Relaxed structures: Fm-3m AgBr(100) on P4/nmm LaSF(001)

1 cell of AgBr(100) on 1 of LaSF(001), with [01-1] along [100]; the film is strained by −0.5% and −0.5% in the plane and +0.7% along its normal. The learned potential PET-MAD placed the film on the substrate, for up to three pairs of terminations. DFT then relaxed up to 6 Å on each side of the interface, with the rest of the substrate held and the rest of the film rigid, and the same atoms of each slab alone.

The interface (8 Ag, 8 Br, 6 F, 6 La and 6 S atoms), relaxed in r2SCAN+rVV10:
34
Lattice="4.0386 0 0 0 4.0386 0 0 0 56" pbc="T T F"
S 2.022 0.001 7.143
La 0.004 2.014 8.038
F 2.022 2.016 9.653
F 0.006 4.034 9.655
La 2.022 4.037 11.259
S 0 2.019 12.083
S 2.019 0 14.188
La 0 2.019 15.011
F 0 0 16.602
F 2.019 2.019 16.602
La 2.019 0 18.193
S 0 2.019 19.015
S 2.019 0 21.121
La 0 2.019 21.945
F 0.001 0 23.534
F 2.02 2.019 23.534
La 2.021 0 25.134
S 0.002 2.02 25.925
Br 2.021 0.002 28.485
Ag 0 2.022 28.5
Br 0.016 2.018 31.362
Ag 2.035 4.037 31.371
Ag 0.024 2.017 34.248
Br 2.043 4.036 34.248
Br 0.024 2.017 37.138
Ag 2.043 4.036 37.138
Ag 0.024 2.017 40.029
Br 2.043 4.036 40.029
Br 0.024 2.017 42.92
Ag 2.043 4.036 42.92
Br 2.049 0.009 45.747
Ag 0.029 2.026 45.971
Ag 2.041 0.015 48.526
Br 0.02 2.035 48.843

The strained slab of Fm-3m AgBr(100) alone (8 Ag and 8 Br atoms), relaxed in r2SCAN+rVV10:
16
Lattice="4.0386 0 0 0 4.0386 0 0 0 33.6" pbc="T T F"
Br 2.165 3.709 6.572
Ag 0.166 1.633 6.851
Ag 2.043 0.015 9.465
Br 0.03 2.02 9.614
Ag 0.038 2.018 12.461
Br 2.058 4.038 12.461
Br 0.038 2.018 15.351
Ag 2.058 4.038 15.351
Ag 0.038 2.018 18.242
Br 2.058 4.038 18.242
Br 0.038 2.018 21.133
Ag 2.058 4.038 21.133
Br 2.064 0.011 23.96
Ag 0.044 2.028 24.184
Ag 2.056 0.016 26.739
Br 0.035 2.037 27.056
